Relaxed crystal structures

GdHg3 (P63/mmc), relaxed in PBEsol:
{"group": "P6_3/mmc", "cell": {"a": 6.565, "c": 4.927}, "sites": [["Gd", "2c", "1/3", "2/3", 0.25], ["Hg", "6h", 0.8357, 0.6714, 0.25]]}

UPt3 (P63/mmc), no spin, relaxed in r2SCAN:
{"group": "P6_3/mmc", "cell": {"a": 5.697, "c": 5.003}, "sites": [["U", "2c", "1/3", "2/3", 0.25], ["Pt", "6h", 0.8343, 0.6686, 0.25]]}

MnRu3 (P63/mmc), no spin, relaxed in r2SCAN:
{"group": "P6_3/mmc", "cell": {"a": 5.32, "c": 4.173}, "sites": [["Mn", "2c", "1/3", "2/3", 0.25], ["Ru", "6h", 0.829, 0.658, 0.25]]}
